Relaxed structures: I4/mmm TiAl3(001) on R-3m KSmS2(10-14)

5 cells of TiAl3(001) on 2 of KSmS2(10-14), with [2-10] along [1-210]; the film is strained by +1.9% and −3.6% in the plane and +0.4% along its normal. The learned potential PET-MAD placed the film on the substrate, for up to three pairs of terminations. DFT then relaxed up to 6 Å on each side of the interface, with the rest of the substrate held and the rest of the film rigid, and the same atoms of each slab alone.

The interface (45 Al, 14 K, 28 S, 14 Sm and 15 Ti atoms), relaxed in r2SCAN+rVV10:
116
Lattice="8.2287 0 0 0 8.6984 0 0 0 44.8" pbc="T T F"
S 2.059 8.332 6.829
S 6.173 8.332 6.829
K 0.004 5.795 6.852
K 4.119 5.795 6.852
Sm 0 1.358 7.201
Sm 4.115 1.358 7.201
S 2.057 3.274 7.175
S 6.171 3.274 7.175
S -0.001 1.486 9.833
S 4.114 1.486 9.833
Sm 2.057 3.388 9.916
Sm 6.171 3.388 9.916
K 2.057 7.685 9.906
K 6.171 7.685 9.906
S 4.113 5.24 10.097
S 8.227 5.24 10.097
S 2.057 3.343 12.679
S 6.171 3.343 12.679
K 0 0.914 12.845
K 4.114 0.914 12.845
Sm 0 5.263 12.845
Sm 4.114 5.263 12.845
S 2.057 7.184 13.011
S 6.171 7.184 13.011
S 0 5.289 15.664
S 4.114 5.289 15.664
K 2.057 2.86 15.83
K 6.171 2.86 15.83
Sm 2.057 7.209 15.83
Sm 6.171 7.209 15.83
S 0 0.431 15.995
S 4.114 0.431 15.995
S 2.057 7.235 18.649
S 6.171 7.235 18.649
Sm 0 0.457 18.814
Sm 4.114 0.457 18.814
K 0 4.806 18.814
K 4.114 4.806 18.814
S 2.057 2.377 18.98
S 6.171 2.377 18.98
S 4.125 0.432 21.58
S 8.204 0.442 21.625
K 2.022 6.689 21.745
Sm 2.063 2.349 21.777
Sm 6.147 2.393 21.803
K 6.178 6.684 21.776
S 4.088 4.3 21.914
S 8.225 4.261 21.908
K 4.076 8.524 24.478
S 2.168 2.19 24.616
S 6.134 2.45 24.643
K 8.168 8.591 24.639
Sm 0.099 4.103 24.691
Sm 3.968 4.277 24.726
S 1.884 6.143 24.841
S 6.001 6.019 25.405
Ti 2.928 2.155 27.284
Ti 6.289 3.853 27.265
Ti 1.534 5.688 27.325
Al 5.449 1.192 27.366
Al 7.309 6.495 27.449
Ti 4.807 7.228 27.414
Al 2.298 8.261 27.543
Ti 8.006 0.432 27.634
Al 0.539 3.101 27.602
Al 3.854 4.656 27.724
Al 3.908 0.398 29.589
Al 1.428 1.28 29.603
Al 7.171 2.139 29.581
Al 4.714 2.965 29.572
Al 2.228 3.865 29.624
Al 8.016 4.771 29.586
Al 5.564 5.608 29.569
Al 3.09 6.498 29.6
Al 0.623 7.377 29.61
Al 6.368 8.213 29.586
Al 8.015 0.399 31.722
Ti 5.54 1.275 31.718
Al 3.073 2.132 31.729
Ti 0.613 3.024 31.739
Al 6.366 3.87 31.707
Ti 3.899 4.741 31.729
Al 1.437 5.626 31.733
Ti 7.193 6.471 31.716
Al 4.733 7.353 31.724
Ti 2.265 8.22 31.734
Al 3.903 0.397 33.852
Al 1.434 1.267 33.866
Al 7.194 2.136 33.852
Al 4.725 3.007 33.866
Al 2.257 3.876 33.852
Al 8.017 4.747 33.866
Al 5.548 5.616 33.852
Al 3.079 6.486 33.866
Al 0.611 7.355 33.852
Al 6.371 8.226 33.866
Ti 8.018 0.397 36.013
Al 5.548 1.268 35.959
Ti 3.081 2.137 36.013
Al 0.611 3.008 35.959
Ti 6.373 3.877 36.013
Al 3.902 4.748 35.959
Ti 1.435 5.616 36.013
Al 7.194 6.487 35.959
Ti 4.727 7.356 36.013
Al 2.256 8.227 35.959
Al 3.901 0.402 38.074
Al 1.433 1.271 38.073
Al 7.193 2.141 38.074
Al 4.724 3.01 38.073
Al 2.256 3.881 38.074
Al 8.015 4.75 38.073
Al 5.547 5.621 38.074
Al 3.078 6.49 38.073
Al 0.61 7.36 38.074
Al 6.37 8.229 38.073

The strained slab of I4/mmm TiAl3(001) alone (45 Al and 15 Ti atoms), relaxed in r2SCAN+rVV10:
60
Lattice="8.2287 0 0 0 8.6984 0 0 0 24" pbc="T T F"
Al 5.541 1.244 6.617
Al 0.604 2.984 6.617
Al 3.896 4.723 6.616
Al 7.187 6.463 6.617
Al 2.25 8.203 6.617
Ti 8.01 0.374 6.736
Ti 3.073 2.114 6.736
Ti 6.364 3.854 6.736
Ti 1.427 5.593 6.736
Ti 4.719 7.333 6.736
Al 3.896 0.374 8.824
Al 1.427 1.244 8.838
Al 7.187 2.114 8.824
Al 4.719 2.984 8.838
Al 2.25 3.854 8.824
Al 8.01 4.723 8.838
Al 5.542 5.593 8.824
Al 3.073 6.463 8.838
Al 0.604 7.333 8.824
Al 6.364 8.203 8.838
Al 8.01 0.374 10.962
Ti 5.542 1.244 11.004
Al 3.073 2.114 10.962
Ti 0.604 2.983 11.004
Al 6.364 3.853 10.962
Ti 3.896 4.723 11.004
Al 1.427 5.593 10.962
Ti 7.187 6.463 11.004
Al 4.719 7.333 10.962
Ti 2.25 8.202 11.004
Al 3.896 0.373 13.119
Al 1.427 1.244 13.133
Al 7.187 2.113 13.119
Al 4.718 2.984 13.133
Al 2.25 3.853 13.119
Al 8.01 4.723 13.133
Al 5.542 5.592 13.119
Al 3.072 6.463 13.133
Al 0.604 7.332 13.119
Al 6.364 8.203 13.133
Al 5.541 1.245 15.227
Al 0.604 2.985 15.227
Al 3.895 4.724 15.227
Al 7.187 6.464 15.227
Al 2.249 8.204 15.227
Ti 8.011 0.374 15.28
Ti 3.074 2.114 15.28
Ti 6.366 3.854 15.28
Ti 1.429 5.593 15.28
Ti 4.72 7.333 15.28
Al 3.894 0.378 17.341
Al 1.426 1.247 17.34
Al 7.186 2.118 17.341
Al 4.717 2.987 17.34
Al 2.249 3.858 17.341
Al 8.009 4.727 17.34
Al 5.54 5.597 17.341
Al 3.071 6.466 17.34
Al 0.603 7.337 17.341
Al 6.363 8.206 17.34

The interface (45 Al, 14 K, 28 S, 14 Sm and 15 Ti atoms), relaxed in r2SCAN+rVV10:
116
Lattice="8.2287 0 0 0 8.6984 0 0 0 44.8" pbc="T T F"
K 0.004 5.795 6.684
K 4.119 5.795 6.684
S 2.059 8.332 6.661
S 6.173 8.332 6.661
Sm 0 1.358 7.033
Sm 4.115 1.358 7.033
S 2.057 3.274 7.008
S 6.171 3.274 7.008
S -0.001 1.486 9.665
S 4.114 1.486 9.665
Sm 2.057 3.388 9.748
Sm 6.171 3.388 9.748
K 2.057 7.685 9.738
K 6.171 7.685 9.738
S 4.113 5.24 9.929
S 8.227 5.24 9.929
S 2.057 3.343 12.512
S 6.171 3.343 12.512
K 0 0.914 12.677
K 4.114 0.914 12.677
Sm 0 5.263 12.677
Sm 4.114 5.263 12.677
S 2.057 7.184 12.843
S 6.171 7.184 12.843
S 0 5.289 15.496
S 4.114 5.289 15.496
K 2.057 2.86 15.662
K 6.171 2.86 15.662
Sm 2.057 7.209 15.662
Sm 6.171 7.209 15.662
S 0 0.431 15.828
S 4.114 0.431 15.828
S 2.057 7.235 18.481
S 6.171 7.235 18.481
Sm 0 0.457 18.647
Sm 4.114 0.457 18.647
K 0 4.806 18.647
K 4.114 4.806 18.647
S 2.057 2.377 18.813
S 6.171 2.377 18.813
S 0.006 0.419 21.433
S 4.109 0.421 21.431
Sm 6.174 2.346 21.597
Sm 2.058 2.361 21.611
K 2.066 6.687 21.608
K 6.17 6.691 21.655
S 0.002 4.286 21.848
S 4.118 4.281 21.861
S 2.049 2.179 24.339
S 6.184 2.151 24.34
K 0.043 8.487 24.493
K 4.099 8.499 24.502
Sm 4.145 3.942 24.656
Sm 8.14 4.058 24.656
S 6.178 6.125 24.871
S 2.078 5.74 25.441
Al 6.365 6.735 27.27
Al 7.261 0.684 27.627
Al 4.813 1.56 27.616
Al 2.354 2.443 27.566
Al 5.645 4.089 27.604
Al 3.19 5.03 27.595
Al 0.67 5.81 27.562
Al 1.534 8.544 27.636
Al 8.088 3.24 27.661
Al 3.967 7.737 27.696
Ti 4.832 5.923 29.54
Ti 8.072 7.59 29.528
Ti 6.449 2.405 29.646
Ti 1.542 4.167 29.603
Ti 3.163 0.73 29.669
Al 0.686 1.532 29.696
Al 4.005 3.303 29.723
Al 7.274 4.989 29.682
Al 2.342 6.793 29.655
Al 5.627 8.518 29.702
Al 6.46 6.772 31.747
Al 7.283 0.679 31.779
Al 4.816 1.555 31.779
Al 2.345 2.425 31.78
Al 8.107 3.291 31.768
Al 5.64 4.165 31.777
Al 3.173 5.042 31.758
Al 0.704 5.905 31.76
Al 3.99 7.641 31.772
Al 1.52 8.506 31.77
Al 3.168 0.686 33.948
Ti 0.701 1.555 33.885
Al 6.459 2.425 33.948
Ti 3.993 3.295 33.885
Al 1.522 4.165 33.948
Ti 7.284 5.034 33.885
Al 4.814 5.905 33.948
Ti 2.347 6.774 33.885
Al 8.105 7.644 33.948
Ti 5.638 8.514 33.885
Al 7.279 0.688 36.087
Al 4.814 1.558 36.099
Al 2.341 2.428 36.087
Al 8.105 3.298 36.099
Al 5.633 4.168 36.087
Al 3.168 5.037 36.099
Al 0.696 5.907 36.087
Al 6.46 6.777 36.099
Al 3.987 7.647 36.087
Al 1.522 8.517 36.099
Ti 3.167 0.688 38.155
Ti 6.458 2.427 38.155
Ti 1.521 4.167 38.155
Ti 4.813 5.907 38.155
Ti 8.104 7.646 38.155
Al 0.698 1.558 38.25
Al 3.989 3.298 38.25
Al 7.281 5.038 38.25
Al 2.344 6.778 38.25
Al 5.635 8.517 38.25

The strained slab of I4/mmm TiAl3(001) alone (45 Al and 15 Ti atoms), relaxed in r2SCAN+rVV10:
60
Lattice="8.2287 0 0 0 8.6984 0 0 0 24" pbc="T T F"
Al 7.285 0.635 6.674
Al 4.816 1.504 6.677
Al 2.348 2.374 6.674
Al 8.108 3.244 6.677
Al 5.639 4.114 6.674
Al 3.171 4.984 6.677
Al 0.702 5.854 6.674
Al 6.462 6.723 6.677
Al 3.994 7.593 6.674
Al 1.525 8.463 6.677
Ti 3.171 0.634 8.701
Ti 6.462 2.374 8.7
Ti 1.525 4.114 8.701
Ti 4.816 5.853 8.701
Ti 8.108 7.593 8.7
Al 0.702 1.504 8.777
Al 3.994 3.244 8.777
Al 7.285 4.983 8.777
Al 2.348 6.723 8.777
Al 5.639 8.463 8.777
Al 7.285 0.633 10.863
Al 4.816 1.503 10.861
Al 2.348 2.373 10.863
Al 8.108 3.243 10.861
Al 5.639 4.113 10.863
Al 3.171 4.982 10.861
Al 0.702 5.853 10.863
Al 6.462 6.722 10.861
Al 3.993 7.592 10.863
Al 1.525 8.462 10.861
Al 3.169 0.633 13.039
Ti 0.702 1.502 12.976
Al 6.46 2.373 13.039
Ti 3.994 3.242 12.976
Al 1.523 4.112 13.039
Ti 7.285 4.981 12.976
Al 4.815 5.852 13.039
Ti 2.348 6.721 12.976
Al 8.106 7.591 13.039
Ti 5.639 8.461 12.976
Al 7.28 0.635 15.178
Al 4.815 1.505 15.19
Al 2.343 2.375 15.178
Al 8.107 3.245 15.19
Al 5.634 4.115 15.178
Al 3.169 4.984 15.19
Al 0.697 5.854 15.178
Al 6.461 6.724 15.19
Al 3.988 7.594 15.178
Al 1.524 8.464 15.19
Ti 3.168 0.635 17.246
Ti 6.46 2.374 17.246
Ti 1.522 4.114 17.246
Ti 4.814 5.854 17.246
Ti 8.105 7.593 17.246
Al 0.699 1.506 17.341
Al 3.99 3.245 17.341
Al 7.282 4.985 17.341
Al 2.345 6.725 17.341
Al 5.636 8.464 17.341
